Relaxed point defects in Na2SnSi3O9 (P63/m)

Each is one defect in a periodic cell, named by the atoms that it adds and removes. Nearby atoms may have rearranged, and its site needn't be the most stable one. Unless it was free, the lattice is the bulk crystal's, which may come from another functional.

One Si vacancy (Na12O54Si17Sn6, charge -4), relaxed in r2SCAN:
89
Lattice="0 0 10.0339 9.8945 5.7126 0 0 11.4251 0" pbc="T T T"
Sn 3.347 5.766 0.003
Sn 0.104 11.371 0.01
Sn 6.535 11.473 0.047
Na 0.164 3.503 0.601
Na 6.579 15.185 0.578
O 1.807 11.3 0.834
O 8.975 7.154 1.042
Na 3.343 9.828 0.966
O 2.429 4.39 1.116
O 5.053 5.577 1.141
O 2.596 7.297 1.149
O 5.818 9.856 1.062
O 8.294 11.367 1.127
O 8.9 15.652 1.113
O 5.76 13.006 1.156
O 3.778 2.608 2.494
O 1.02 2.775 2.495
Si 2.4 3.525 2.503
O 0.526 6.224 2.502
O 7.12 6.154 2.528
Si 5.507 6.276 2.515
Si 1.736 7.327 2.507
Si 8.355 7.254 2.513
O 5.15 7.872 2.523
O 7.652 8.735 2.519
O 0.984 8.777 2.511
Si 6.098 9.217 2.512
O 4.137 11.349 2.476
Si 8.784 12.015 2.511
Si 4.812 12.752 2.502
O 8.409 13.602 2.533
Si 9.317 14.976 2.507
O 2.423 4.372 3.902
O 5.04 5.556 3.873
O 2.587 7.287 3.87
O 8.296 11.355 3.891
O 5.738 12.994 3.864
O 8.921 15.686 3.888
O 8.996 7.163 3.976
Na 3.341 9.849 4.012
O 5.805 9.875 3.951
O 1.852 11.354 4.208
Na 0.178 3.495 4.412
Na 6.605 15.173 4.418
Sn 3.338 5.754 5.012
Sn 0.131 11.388 5.001
Sn 6.541 11.471 4.974
Na 3.074 12.952 5.122
Na 6.955 7.694 5.477
Na 9.854 13.348 5.527
O 0.872 1.602 6.149
O 7.498 12.882 6.13
O 4.067 4.242 6.16
O 8.285 5.803 6.163
O 1.615 5.939 6.152
O 4.348 7.126 6.154
O 0.662 9.735 6.199
O 7.366 10.02 6.161
O 4.861 11.553 6.161
Si 0.559 2.306 7.536
Si 4.9 4.16 7.52
Si 7.788 5.113 7.518
O 6.151 5.222 7.501
Si 1.14 5.269 7.533
Si 3.964 7.891 7.52
O 2.397 8.321 7.519
O 8.878 8.513 7.543
O 4.825 9.279 7.517
Si 1.566 9.729 7.517
Si 8.193 9.996 7.53
O 2.732 10.894 7.521
Si 4.37 10.85 7.528
O 9.391 11.119 7.535
Si 7.139 13.611 7.521
O 5.595 14.103 7.519
O 8.084 14.932 7.519
O 1.447 3.683 7.55
O 0.65 9.737 8.826
O 0.871 1.578 8.911
O 4.09 4.257 8.893
O 8.26 5.794 8.887
O 1.623 5.957 8.901
O 4.353 7.137 8.891
O 7.354 10.026 8.889
O 4.842 11.538 8.911
O 7.49 12.879 8.911
Na 9.843 13.357 9.514
Na 6.944 7.696 9.577
Na 3.04 12.907 9.997

One Si vacancy (Na12O54Si17Sn6, charge -3, atomic moments summing to 0.8 μB), loosely relaxed in r2SCAN:
89
Lattice="0 0 10.0339 9.8945 5.7126 0 0 11.4251 0" pbc="T T T"
Sn 3.347 5.76 0.007
Sn 6.572 11.467 0.03
Na 6.55 15.171 0.575
Na 0.047 3.655 0.716
Na 3.418 9.801 0.935
O 1.774 11.243 0.861
O 2.411 4.4 1.12
O 5.058 5.586 1.14
O 9 7.167 1.058
O 2.595 7.308 1.145
O 5.826 9.879 1.075
O 8.32 11.36 1.13
O 8.915 15.664 1.123
O 5.784 12.978 1.155
O 3.83 2.644 2.485
O 1.075 2.715 2.483
Si 2.428 3.522 2.497
O 0.533 6.227 2.51
O 7.126 6.161 2.532
Si 5.508 6.279 2.518
Si 1.747 7.329 2.511
Si 8.351 7.258 2.517
O 5.168 7.88 2.523
O 0.986 8.78 2.525
O 7.678 8.752 2.522
Si 6.119 9.222 2.513
O 4.062 11.389 2.46
Si 8.792 12.025 2.515
Si 4.826 12.755 2.493
O 8.406 13.608 2.543
Si 9.32 14.975 2.517
O 2.411 4.368 3.895
O 5.044 5.564 3.88
O 2.593 7.29 3.878
O 5.804 9.899 3.937
O 8.316 11.337 3.887
O 5.751 12.962 3.857
O 8.929 15.703 3.893
O 9.021 7.182 3.968
Na 3.392 9.83 4.007
O 1.81 11.314 4.164
Na 0.069 3.645 4.282
Na 6.57 15.148 4.413
Sn 3.335 5.738 5.01
Sn 0.044 11.417 5.025
Sn 6.571 11.466 4.988
Na 3.073 13 5.107
Na 6.793 7.681 5.529
Na 0.017 7.634 5.561
O 7.527 12.885 6.127
O 0.909 1.518 6.162
O 4.057 4.212 6.155
O 8.236 5.824 6.17
O 1.624 5.906 6.16
O 4.327 7.124 6.159
O 0.707 9.818 6.185
O 7.376 9.992 6.161
O 4.878 11.552 6.152
Si 0.573 2.254 7.537
Si 4.887 4.135 7.52
Si 7.749 5.117 7.52
Si 1.154 5.219 7.536
O 6.118 5.22 7.492
Si 3.944 7.894 7.521
O 2.379 8.353 7.524
O 8.899 8.469 7.535
O 4.825 9.273 7.509
Si 1.593 9.787 7.52
Si 8.209 9.952 7.529
O 2.769 10.928 7.527
Si 4.408 10.855 7.526
O 9.407 11.071 7.537
Si 7.161 13.61 7.52
O 5.612 14.092 7.526
O 8.097 14.945 7.518
O 1.464 3.627 7.56
O 0.688 9.819 8.844
O 0.892 1.491 8.902
O 4.089 4.241 8.901
O 8.194 5.806 8.897
O 1.635 5.933 8.893
O 4.337 7.149 8.896
O 7.368 9.992 8.891
O 4.865 11.529 8.918
O 7.526 12.875 8.906
Na 0.003 7.641 9.493
Na 6.767 7.689 9.536
Sn 0.011 11.396 10.029
Na 3.044 12.927 9.983

One Sn vacancy (Na12O54Si18Sn5, charge -4), loosely relaxed in r2SCAN:
89
Lattice="0 0 10.0339 9.8945 5.7126 0 0 11.4251 0" pbc="T T T"
Sn 6.594 11.427 0.11
Na 0.645 3.159 0.475
Na 6.865 4.708 0.484
Na 2.414 9.293 0.467
O 2.524 4.268 1.093
O 4.944 5.765 1.086
O 2.435 7.114 1.092
O 2.375 11.293 1.247
O 5.561 12.747 1.24
O 8.601 15.123 1.243
O 8.817 7.851 1.253
O 5.97 9.888 1.261
O 8.236 11.669 1.265
O 1.887 2.197 2.464
Si 2.82 3.56 2.494
O 7.052 6.253 2.462
Si 5.404 6.378 2.49
Si 1.673 7.205 2.495
O 0.968 8.699 2.476
O 4.403 3.167 2.611
O 0.539 6.032 2.603
Si 8.217 7.441 2.631
O 4.949 7.944 2.604
Si 2.329 12.019 2.625
Si 9.25 14.824 2.628
Si 5.916 9.261 2.72
Si 8.811 11.928 2.724
Si 5.058 13.096 2.708
O 7.301 8.639 3.294
O 3.829 12.202 3.28
O 8.669 13.439 3.306
O 2.338 4.329 3.821
O 4.978 5.577 3.816
O 2.579 7.225 3.822
O 9.229 7.235 3.87
O 5.399 10.161 3.947
O 8.29 11.025 3.947
O 1.647 11.253 3.87
O 6.107 13.084 3.925
O 8.915 15.821 3.85
Na 0.162 3.683 4.479
Na 6.63 4.012 4.471
Na 3.094 9.438 4.46
Sn 3.303 5.707 4.976
Sn 9.893 5.716 5.016
Sn 6.595 11.428 5.051
Na 6.788 7.699 5.571
Na 3.26 13.118 5.556
Na 9.741 13.443 5.573
O 3.806 4.038 6.076
O 1.618 6.106 6.095
O 4.49 6.972 6.088
O 0.976 1.334 6.172
O 8.246 5.891 6.163
O 0.662 9.909 6.161
O 7.31 9.913 6.217
O 4.921 11.569 6.211
O 7.549 12.817 6.205
O 2.585 8.499 6.739
O 1.253 3.7 6.766
O 6.065 4.937 6.754
Si 4.833 4.04 7.313
Si 1.086 5.215 7.323
Si 3.973 7.879 7.31
Si 0.649 2.311 7.413
Si 7.566 5.121 7.408
O 4.941 9.195 7.416
Si 1.676 9.704 7.4
O 9.356 11.11 7.416
O 5.492 13.973 7.434
Si 8.223 9.938 7.539
Si 4.49 10.762 7.533
Si 7.075 13.581 7.538
O 8.934 8.447 7.559
O 2.843 10.891 7.556
O 8.008 14.943 7.57
O 1.288 1.983 8.795
O 4.298 4.398 8.766
O 1.636 5.498 8.787
O 7.521 5.847 8.785
O 3.922 7.259 8.773
O 1.078 9.299 8.781
O 7.469 10.031 8.946
O 4.953 11.366 8.939
O 7.378 12.865 8.935
Na 7.495 7.849 9.56
Na 3.052 12.445 9.561
Na 9.263 13.963 9.557
Sn 3.296 5.717 9.924

One Sn vacancy (Na12O54Si18Sn5, charge -3, atomic moments summing to 0.8 μB), loosely relaxed in r2SCAN:
89
Lattice="0 0 10.0339 9.8945 5.7126 0 0 11.4251 0" pbc="T T T"
Sn 6.599 11.429 0.091
Na 0.553 3.309 0.416
Na 6.788 4.562 0.426
Na 2.569 9.296 0.416
O 2.499 4.266 1.096
O 4.954 5.747 1.084
O 2.441 7.133 1.101
O 8.829 7.818 1.214
O 5.922 9.903 1.242
O 2.326 11.307 1.204
O 8.258 11.62 1.242
O 5.605 12.79 1.22
O 8.633 15.147 1.204
O 1.872 2.188 2.473
Si 2.798 3.553 2.497
O 7.066 6.247 2.458
Si 5.419 6.364 2.486
Si 1.678 7.225 2.505
O 0.966 8.714 2.494
O 4.377 3.146 2.613
O 0.534 6.063 2.614
Si 8.23 7.425 2.611
O 4.977 7.934 2.602
Si 2.304 12.016 2.607
Si 9.258 14.845 2.616
Si 5.925 9.264 2.701
Si 8.802 11.934 2.706
Si 5.056 13.085 2.687
O 7.35 8.675 3.211
O 3.838 12.131 3.181
O 8.604 13.464 3.22
O 2.327 4.324 3.827
O 4.988 5.57 3.816
O 2.584 7.239 3.832
O 8.91 15.832 3.84
O 9.237 7.231 3.855
O 1.64 11.247 3.858
O 6.067 13.07 3.935
O 5.425 10.135 3.955
O 8.291 11.059 3.953
Na 0.13 3.717 4.467
Na 6.608 3.969 4.465
Na 3.145 9.451 4.467
Sn 3.306 5.706 4.971
Sn 9.892 5.718 5.016
Sn 6.591 11.426 5.057
Na 6.743 7.689 5.562
Na 3.281 13.164 5.553
Na 9.762 13.416 5.576
O 3.852 4.048 6.059
O 1.617 6.067 6.09
O 4.466 6.995 6.081
O 0.981 1.329 6.181
O 8.253 5.9 6.177
O 0.654 9.916 6.176
O 7.306 9.897 6.209
O 4.907 11.574 6.206
O 7.556 12.819 6.2
O 2.536 8.461 6.82
O 1.329 3.674 6.876
O 6.055 5.008 6.855
Si 4.833 4.051 7.333
Si 1.097 5.212 7.346
Si 3.963 7.874 7.328
Si 0.644 2.289 7.43
Si 7.59 5.125 7.424
O 4.913 9.204 7.416
Si 1.662 9.717 7.417
O 9.363 11.077 7.4
O 5.516 13.994 7.436
O 8.941 8.434 7.547
Si 8.219 9.917 7.531
Si 4.474 10.775 7.533
Si 7.096 13.588 7.535
O 2.828 10.893 7.557
O 8.023 14.952 7.553
O 1.259 1.947 8.837
O 4.24 4.356 8.779
O 1.608 5.563 8.814
O 7.572 5.836 8.826
O 3.97 7.246 8.793
O 1.065 9.325 8.817
O 7.467 10.014 8.941
O 4.944 11.383 8.937
O 7.404 12.869 8.931
Na 7.328 7.847 9.617
Na 3.143 12.601 9.621
Na 9.362 13.801 9.622
Sn 3.29 5.719 9.94

One interstitial O atom (Na12O55Si18Sn6, charge -2), loosely relaxed in r2SCAN:
91
Lattice="0 0 10.0339 9.8945 5.7126 0 0 11.4251 0" pbc="T T T"
Sn 0.116 0.167 0.003
Sn 3.392 5.626 0.011
Sn 6.529 11.371 0.01
Na 3.269 9.638 0.447
Na 0.076 3.87 0.513
Na 6.566 15.026 0.674
O 8.926 15.723 0.811
O 2.709 7.265 1.043
O 8.997 7.409 0.965
O 1.963 11.535 0.979
O 5.797 9.781 1.063
O 8.229 11.307 1.135
O 2.362 4.255 1.176
O 5.116 5.591 1.151
O 5.667 12.805 1.188
O 8.494 13.783 2.133
O 0.539 6.328 2.245
O 1.088 8.92 2.221
Si 1.754 7.415 2.334
Si 8.803 12.207 2.348
Si 9.427 15.271 2.333
Si 5.598 6.242 2.549
Si 8.572 7.086 2.549
Si 6.235 9.171 2.505
O 0.046 11.442 2.482
O 4.203 2.996 2.556
Si 2.654 3.509 2.579
O 7.234 6.065 2.587
O 7.76 8.649 2.646
Si 1.903 11.939 2.593
Si 4.878 12.927 2.597
O 1.679 2.184 2.67
O 5.277 7.843 2.657
O 3.658 11.88 2.732
O 2.506 7.328 3.764
O 5.832 10.115 3.754
O 8.449 11.626 3.823
O 2.305 4.365 3.898
O 5.018 5.527 3.875
O 5.851 12.994 3.892
O 9.002 15.396 3.932
O 9.062 7.274 4.137
O 1.835 11.259 4.119
Na 3.523 9.46 4.275
Na 9.739 9.567 4.331
Na 6.7 15.264 4.495
Sn 6.738 11.505 4.949
Sn 3.29 5.809 4.959
Sn 9.86 16.969 4.985
Na 7.068 7.641 5.401
Na 9.86 13.37 5.365
Na 3.069 12.652 5.549
O 8.046 5.539 6.01
O 4.226 7.307 6.001
O 7.586 9.957 5.979
O 1.586 5.982 6.106
O 0.703 9.731 6.199
O 5.131 11.467 6.204
O 7.648 12.879 6.177
O 4.005 4.471 6.322
O 0.831 1.116 6.353
O 1.413 3.527 7.104
O 2.907 10.881 7.221
O 5.635 14.141 7.288
Si 1.191 5.126 7.414
Si 0.553 2.184 7.498
Si 7.79 5.086 7.535
Si 3.933 7.841 7.498
O 8.884 8.409 7.501
Si 1.663 9.829 7.476
Si 8.25 9.92 7.453
Si 4.523 10.76 7.506
Si 7.156 13.606 7.522
Si 4.921 4.168 7.588
O 4.886 9.177 7.606
O 9.454 11.005 7.579
O 6.175 5.21 7.75
O 2.396 8.372 7.652
O 8.134 14.915 7.737
O 8.47 5.982 8.66
O 7.305 9.999 8.745
O 1.753 5.579 8.843
O 4.319 6.927 8.756
O 0.97 10.085 8.896
O 4.781 11.447 8.945
O 7.349 12.874 8.942
O 1.025 1.728 8.972
O 4.184 4.009 9.021
Na 6.947 7.672 9.449
Na 9.515 13.917 9.5
Na 3.287 13.226 9.694

One interstitial O atom (Na12O55Si18Sn6, charge -1, atomic moments summing to 0.9 μB), loosely relaxed in r2SCAN:
91
Lattice="0 0 10.0339 9.8945 5.7126 0 0 11.4251 0" pbc="T T T"
Sn 3.39 5.63 0.006
Sn 6.53 11.365 0.002
Na 0.118 3.947 0.48
Na 3.296 9.602 0.471
Na 6.492 15.05 0.648
O 8.974 15.783 0.871
O 2.709 7.268 1.041
O 9.067 7.386 1.003
O 5.784 9.774 1.049
O 1.929 11.511 0.993
O 5.109 5.613 1.146
O 8.224 11.286 1.13
O 2.378 4.261 1.177
O 5.683 12.8 1.191
O 8.49 13.757 2.12
O 0.539 6.304 2.229
O 1.081 8.893 2.245
Si 1.758 7.388 2.336
Si 8.804 12.173 2.344
Si 9.418 15.186 2.349
O 0.04 0.032 2.492
O 4.229 3.006 2.549
Si 5.581 6.256 2.549
Si 8.517 7.135 2.546
Si 6.21 9.188 2.501
Si 2.68 3.523 2.578
O 7.219 6.089 2.572
O 7.743 8.666 2.64
Si 1.975 11.975 2.578
Si 4.909 12.939 2.601
O 1.709 2.191 2.659
O 5.258 7.858 2.677
O 3.681 11.886 2.744
O 5.826 10.134 3.749
O 2.499 7.305 3.767
O 8.456 11.622 3.828
O 2.318 4.359 3.904
O 5.022 5.532 3.877
O 5.863 13.002 3.905
O 8.988 15.438 3.918
O 9.091 7.239 4.103
O 1.765 11.256 4.06
Na 3.563 9.386 4.327
Na 9.79 9.595 4.368
Na 6.651 15.255 4.501
Sn 3.295 5.805 4.966
Sn 6.743 11.504 4.955
Sn 9.842 16.96 5.06
Na 6.973 7.638 5.429
Na 9.872 13.316 5.401
Na 3.098 12.673 5.551
O 8.04 5.558 6.035
O 4.233 7.322 5.99
O 7.586 9.947 5.972
O 1.595 5.989 6.115
O 0.711 9.713 6.187
O 5.128 11.46 6.199
O 7.656 12.876 6.186
O 0.851 1.125 6.338
O 4.005 4.472 6.324
O 1.429 3.535 7.091
O 2.905 10.872 7.213
O 5.638 14.144 7.283
Si 1.193 5.13 7.417
Si 8.251 9.913 7.447
Si 0.566 2.199 7.48
Si 3.932 7.839 7.493
O 8.896 8.405 7.49
Si 1.671 9.814 7.468
Si 4.522 10.759 7.506
Si 7.157 13.607 7.527
Si 4.917 4.165 7.589
Si 7.772 5.088 7.555
O 4.884 9.174 7.618
O 9.455 11 7.573
O 2.391 8.358 7.653
O 8.132 14.923 7.75
O 6.163 5.218 7.754
O 8.439 5.992 8.686
O 4.319 6.922 8.748
O 7.3 9.992 8.734
O 1.051 1.729 8.948
O 1.738 5.568 8.857
O 0.95 10.075 8.876
O 4.78 11.454 8.941
O 7.349 12.879 8.949
O 4.192 4.006 9.029
Na 6.794 7.679 9.399
Na 9.522 13.882 9.498
Na 3.327 13.265 9.672
Sn 0.135 0.184 9.954

One interstitial Na atom (Na13O54Si18Sn6, charge +1), relaxed in r2SCAN:
91
Lattice="0 0 10.0339 9.8945 5.7126 0 0 11.4251 0" pbc="T T T"
Sn 3.218 5.652 -0.001
Na 3.71 11.438 0.199
Na 9.591 9.539 0.53
Na 3.746 8.715 0.587
Na 6.66 15.255 0.574
O 2.318 4.103 1.02
O 9.122 7.268 1.033
O 5.643 10.122 1.082
O 1.669 11.507 1.102
O 5.824 12.935 1.118
O 4.882 5.501 1.171
O 2.404 7.064 1.222
O 8.422 11.427 1.173
O 8.946 15.734 1.241
O 5.105 7.911 2.249
O 7.079 6.191 2.336
Si 5.451 6.309 2.439
Si 8.281 7.293 2.412
O 7.576 8.781 2.367
Si 6.022 9.276 2.42
O 4.303 3.073 2.517
Si 2.746 3.566 2.491
O 0.969 8.746 2.54
O 3.761 11.938 2.452
Si 2.118 12.071 2.543
Si 5 13.019 2.502
Si 1.679 7.274 2.646
Si 8.741 12.034 2.638
O 8.362 13.624 2.646
Si 9.314 14.966 2.604
O 1.807 2.238 2.727
O 0.464 6.199 2.829
O 2.418 4.493 3.745
O 9.091 7.218 3.795
O 5.611 9.915 3.833
O 1.675 11.268 3.848
O 5.097 5.758 3.909
O 2.62 7.35 3.949
O 8.159 11.21 3.88
O 5.777 12.922 3.902
O 8.965 15.691 4.001
Na 0.128 3.801 4.31
Na 6.553 15.2 4.445
Na 3.283 9.627 4.49
Sn 0.013 0.049 5.012
Sn 3.367 5.76 5.014
Sn 6.49 11.36 5.018
Na 3.339 13.335 5.542
Na 6.579 7.581 5.62
Na 0.035 7.763 5.767
O 0.964 1.577 5.995
O 4.118 4.131 6.037
O 4.67 11.364 6.025
O 1.677 5.786 6.159
O 8.272 5.923 6.205
O 7.432 12.732 6.187
O 4.295 7.078 6.253
O 7.148 9.899 6.274
O 0.906 10.092 6.251
O 9.382 10.951 7.342
O 8.105 14.934 7.29
Si 0.498 2.155 7.424
Si 4.906 4.143 7.448
O 6.112 5.245 7.428
O 8.841 8.363 7.426
Si 1.113 5.12 7.501
Si 7.745 5.093 7.473
O 2.326 8.386 7.512
Si 8.178 9.862 7.501
Si 4.513 10.777 7.517
Si 7.174 13.591 7.513
O 1.425 3.508 7.627
Si 3.871 7.859 7.582
O 4.838 9.181 7.638
O 5.626 14.107 7.568
Si 1.649 9.879 7.655
O 2.915 10.905 7.937
O 0.829 1.274 8.724
O 5.268 11.575 8.678
O 3.993 4.273 8.764
O 8.119 5.655 8.939
O 1.512 5.816 8.902
O 7.67 12.986 8.933
O 4.17 7.158 9.013
O 0.741 9.811 8.984
O 7.599 9.912 9.016
Na 2.627 2.589 9.359
Na 6.796 7.569 9.369
Na 0.072 7.605 9.6
Sn 6.784 11.501 10.022
Sn 9.845 17.087 10.03

One interstitial Si atom (Na12O54Si19Sn6, charge +4), loosely relaxed in r2SCAN:
91
Lattice="0 0 10.0339 9.8945 5.7126 0 0 11.4251 0" pbc="T T T"
Na 6.03 3.725 0.48
Na 0.206 4.32 0.47
Na 3.649 9.068 0.481
O 2.407 4.289 1.125
O 4.946 5.642 1.14
O 2.51 7.179 1.128
O 5.658 10.023 1.107
O 8.286 11.308 1.108
O 5.859 12.936 1.114
O 9.227 6.951 1.341
O 1.408 11.394 1.344
O 9.165 15.939 1.348
O 1.923 2.228 2.528
O 4.376 3.062 2.499
Si 2.826 3.601 2.506
O 0.466 6.1 2.518
O 7.002 6.262 2.487
Si 5.361 6.357 2.507
Si 1.707 7.175 2.51
Si 8.132 7.378 2.5
O 5.051 7.97 2.501
O 0.968 8.642 2.513
O 7.589 8.854 2.507
Si 5.986 9.327 2.505
Si -0.001 11.423 2.506
O 3.875 11.847 2.509
Si 8.718 11.942 2.507
Si 2.325 12.116 2.511
Si 5.086 13.001 2.507
O 8.324 13.568 2.503
Si 9.332 14.777 2.51
O 9.22 6.942 3.664
O 1.403 11.379 3.666
O 9.155 15.934 3.672
O 2.422 4.312 3.878
O 4.977 5.658 3.892
O 2.53 7.185 3.879
O 5.654 10.023 3.901
O 8.276 11.308 3.902
O 5.85 12.943 3.907
Na 6.058 3.733 4.536
Na 0.216 4.342 4.533
Na 3.644 9.083 4.538
Sn 3.307 5.715 5.041
Sn 6.595 11.424 5.063
Sn 9.893 17.133 5.29
Na 6.491 7.694 5.712
Na 9.88 13.205 5.718
Na 3.43 13.377 5.71
O 4.091 4.178 6.13
O 1.579 5.801 6.126
O 4.234 7.168 6.134
O 1.021 1.446 6.153
O 8.126 5.867 6.156
O 0.75 9.814 6.16
O 7.35 9.871 6.154
O 4.872 11.539 6.156
O 7.561 12.859 6.153
Si 0.624 2.235 7.516
O 1.569 3.545 7.51
Si 4.887 4.137 7.525
Si 1.141 5.125 7.517
Si 7.648 5.133 7.525
O 6.041 5.297 7.529
Si 3.869 7.874 7.53
O 2.288 8.295 7.531
O 8.955 8.366 7.517
O 4.773 9.237 7.537
Si 1.626 9.768 7.527
Si 8.194 9.834 7.519
Si 4.422 10.837 7.528
O 2.77 10.914 7.529
O 9.404 10.938 7.512
Si 7.177 13.602 7.524
O 5.616 14.099 7.525
O 8.069 14.995 7.524
O 1.021 1.457 8.886
O 4.088 4.175 8.918
O 1.571 5.791 8.914
O 8.13 5.872 8.889
O 4.232 7.159 8.923
O 0.748 9.818 8.892
O 7.362 9.872 8.892
O 4.877 11.549 8.893
O 7.566 12.857 8.892
Na 6.495 7.698 9.33
Na 9.882 13.201 9.336
Na 3.416 13.378 9.333
Sn 0.002 0.005 9.755
Sn 3.291 5.706 10.008
Sn 6.601 11.424 9.983

One interstitial Si atom (Na12O54Si19Sn6, charge +3, atomic moments summing to 0.8 μB), loosely relaxed in r2SCAN:
91
Lattice="0 0 10.0339 9.8945 5.7126 0 0 11.4251 0" pbc="T T T"
Na 6.08 3.753 0.475
Na 0.2 4.257 0.461
Na 3.598 9.098 0.474
O 2.401 4.296 1.129
O 4.939 5.632 1.146
O 2.518 7.177 1.133
O 5.648 10.022 1.105
O 8.292 11.299 1.109
O 5.866 12.945 1.113
O 9.232 6.966 1.342
O 1.419 11.384 1.345
O 9.151 15.935 1.351
O 1.944 2.225 2.53
O 4.386 3.079 2.498
Si 2.828 3.601 2.505
O 0.476 6.084 2.522
O 6.994 6.28 2.481
Si 5.361 6.358 2.506
Si 1.707 7.173 2.511
Si 8.145 7.384 2.498
O 5.034 7.969 2.498
O 0.957 8.626 2.514
O 7.573 8.857 2.507
Si 5.973 9.322 2.504
Si 0 11.423 2.506
O 3.888 11.861 2.506
Si 8.73 11.934 2.509
Si 2.325 12.103 2.51
Si 5.089 13.015 2.507
O 8.33 13.551 2.505
Si 9.321 14.783 2.511
O 9.223 6.956 3.661
O 1.415 11.368 3.663
O 9.141 15.93 3.672
O 2.42 4.322 3.872
O 4.975 5.652 3.888
O 2.542 7.185 3.875
O 5.642 10.024 3.9
O 8.281 11.299 3.905
O 5.855 12.952 3.908
Na 6.106 3.759 4.547
Na 0.217 4.283 4.538
Na 3.593 9.116 4.545
Sn 3.307 5.717 5.043
Sn 6.593 11.424 5.061
Sn -0.001 11.42 5.373
Na 6.529 7.703 5.67
Na 9.851 13.229 5.684
Na 3.418 13.344 5.672
O 4.054 4.148 6.122
O 1.573 5.85 6.117
O 4.28 7.152 6.126
O 1.099 1.508 6.152
O 8.035 5.903 6.157
O 0.768 9.718 6.161
O 7.367 9.882 6.155
O 4.869 11.517 6.156
O 7.54 12.87 6.155
Si 0.689 2.281 7.515
O 1.587 3.624 7.51
Si 4.837 4.103 7.525
Si 1.137 5.186 7.515
Si 7.576 5.168 7.525
O 5.964 5.273 7.528
Si 3.925 7.848 7.532
O 2.348 8.24 7.535
O 9.008 8.404 7.514
O 4.82 9.217 7.539
Si 1.633 9.688 7.529
Si 8.219 9.849 7.517
O 2.776 10.848 7.532
Si 4.423 10.809 7.529
O 9.398 10.99 7.508
Si 7.152 13.617 7.524
O 5.575 14.069 7.525
O 8.009 15.024 7.524
O 1.092 1.518 8.885
O 4.049 4.144 8.927
O 1.562 5.838 8.922
O 8.038 5.907 8.889
O 4.277 7.14 8.932
O 0.761 9.721 8.893
O 7.384 9.884 8.892
O 4.878 11.528 8.892
O 7.547 12.871 8.893
Na 6.531 7.71 9.362
Na 9.855 13.225 9.377
Na 3.402 13.341 9.366
Sn 0.002 0.004 9.674
Sn 3.289 5.706 10.006
Sn 6.603 11.424 9.986

One interstitial Sn atom (Na12O54Si18Sn7, charge +4), loosely relaxed in r2SCAN:
91
Lattice="0 0 10.0339 9.8945 5.7126 0 0 11.4251 0" pbc="T T T"
Sn 3.326 5.645 0.014
Na 2.287 8.698 0.104
Na 6.779 4.231 0.447
Na 0.006 3.788 0.692
Sn 4.155 11.29 0.778
O 2.387 4.107 1.038
O 2.198 11.466 1.044
O 5.03 5.57 1.122
O 5.659 10.021 1.069
O 8.484 11.31 1.113
O 9.031 15.777 1.131
O 9.402 7.169 1.239
O 5.641 12.672 1.207
O 2.638 6.977 1.354
O 1.023 8.705 2.316
O 7.632 8.764 2.3
O 7.134 6.193 2.387
O 8.405 13.607 2.387
O 4.349 3.116 2.534
Si 2.775 3.603 2.517
Si 5.485 6.308 2.479
Si 8.353 7.273 2.481
O 5.14 7.917 2.463
Si 6.086 9.221 2.513
Si 8.803 12.034 2.546
Si 9.366 14.949 2.473
Si 1.729 7.241 2.637
Si 2.173 12.094 2.641
O 1.867 2.229 2.697
O 0.51 6.164 2.705
Si 5.097 13.145 2.723
O 3.866 11.96 2.787
O 1.574 11.164 3.743
O 2.395 4.476 3.783
O 5.681 10.089 3.788
O 8.226 11.283 3.826
O 5.048 5.699 3.9
O 9.073 7.269 3.912
O 8.989 15.641 3.875
O 2.481 7.366 4.048
O 5.991 13.09 4.008
Na 0.088 3.914 4.402
Na 6.684 4.049 4.49
Na 3.352 9.457 4.467
Sn 9.846 5.711 4.994
Sn 3.323 5.772 5.041
Sn 6.644 11.425 5.062
Na 0.144 7.636 5.622
Na 6.582 7.561 5.61
Na 3.33 1.972 5.813
O 1 1.413 6.064
O 4.036 4.178 6.089
O 8.168 5.839 6.124
O 7.333 9.849 6.121
O 1.61 5.779 6.185
O 4.255 7.149 6.218
O 0.773 9.966 6.167
O 4.926 11.539 6.199
O 7.633 12.745 6.245
Si 0.557 2.126 7.432
O 8.895 8.299 7.424
O 5.606 14.084 7.432
Si 4.881 4.137 7.452
Si 7.676 5.145 7.478
O 6.054 5.268 7.455
Si 8.218 9.776 7.452
Si 1.585 9.898 7.532
Si 4.424 10.803 7.516
Si 7.168 13.639 7.482
O 8.084 14.989 7.482
O 1.488 3.476 7.589
Si 1.147 5.094 7.557
Si 3.843 7.885 7.573
O 2.29 8.418 7.582
O 4.792 9.238 7.603
O 9.395 10.897 7.576
O 2.816 10.989 7.645
O 0.886 1.336 8.809
O 4.068 4.207 8.833
O 1.593 5.803 8.942
O 8.05 5.815 8.911
O 7.379 9.806 8.854
O 0.77 9.903 8.943
O 4.135 7.206 9.002
O 4.939 11.493 8.982
O 7.517 13.006 8.951
Na 9.771 13.191 9.286
Na 2.675 2.587 9.384
Na 6.426 7.57 9.382
Sn 9.777 5.724 9.923
Sn 6.965 11.404 9.917
